Relaxed point defects in Hf3TaC4 (R-3m)

Each is one defect in a periodic cell, named by the atoms that it adds and removes. Nearby atoms may have rearranged, and its site needn't be the most stable one. Unless it was free, the lattice is the bulk crystal's, which may come from another functional.

One C vacancy (C35Hf27Ta9), relaxed in r2SCAN:
71
Lattice="9.7351 0 0 -4.8675 -8.4308 0 12.9801 7.4941 -10.6176" pbc="T T T"
Hf 8.108 -0.94 -10.6
Hf 12.981 1.874 -10.61
C 6.499 -1.869 -9.257
C 9.726 -1.868 -9.253
C 12.98 -1.874 -9.269
C 8.113 0.926 -9.253
C 11.341 0.927 -9.251
C 14.62 0.926 -9.252
C 9.734 3.747 -9.269
C 16.226 3.748 -9.272
C 12.98 3.767 -9.252
Hf 4.872 -2.808 -7.951
Hf 9.789 0.031 -7.98
Hf 16.171 0.033 -7.984
Hf 12.982 5.557 -7.984
Hf 11.353 -2.807 -7.947
Hf 12.98 -0.009 -7.927
Hf 8.113 2.805 -7.947
Hf 11.35 2.815 -7.927
Hf 14.612 2.816 -7.927
C 3.245 -3.747 -6.569
C 6.495 -3.74 -6.567
C 9.73 -3.739 -6.568
C 4.877 -0.936 -6.567
C 11.349 -0.937 -6.569
C 6.495 1.865 -6.568
C 9.731 1.867 -6.569
C 12.981 1.874 -6.559
Ta 8.114 -4.667 -5.312
Ta 6.38 -1.937 -5.258
Ta 9.846 -1.939 -5.254
Ta 12.983 -1.865 -5.321
Ta 4.883 0.929 -5.312
Ta 11.345 0.929 -5.304
Ta 8.112 1.065 -5.254
Ta 9.744 3.745 -5.321
Ta 16.216 3.742 -5.328
C 4.887 -2.799 -4.052
C 8.114 -2.8 -4.075
C 11.336 -2.799 -4.054
C 6.499 -0.004 -4.075
C 9.725 -0.006 -4.076
C 12.981 0.005 -4.058
C 8.112 2.786 -4.054
C 11.363 2.809 -4.058
C 14.599 2.808 -4.059
Hf 6.491 -3.755 -2.669
Hf 9.732 -3.755 -2.659
Hf 3.246 -3.747 -2.706
Hf 4.861 -0.932 -2.669
Hf 8.115 -0.936 -2.706
Hf 11.36 -0.929 -2.657
Hf 6.482 1.875 -2.659
Hf 9.743 1.871 -2.657
Hf 12.979 1.873 -2.676
C 9.736 -1.876 -1.354
C 8.111 0.939 -1.354
C 11.356 0.936 -1.356
C 1.617 -4.687 -1.345
C 4.87 -4.689 -1.348
C 8.115 -4.685 -1.349
C 3.242 -1.869 -1.348
C 6.494 -1.871 -1.349
C 4.868 0.939 -1.349
Hf 3.245 -5.611 -0.014
Hf 6.488 -5.611 -0.006
Hf 1.631 -2.816 -0.014
Hf 4.866 -2.811 -0.002
Hf 8.105 -2.81 -0.013
Hf 3.252 -0.007 -0.006
Hf 6.487 -0.007 -0.013
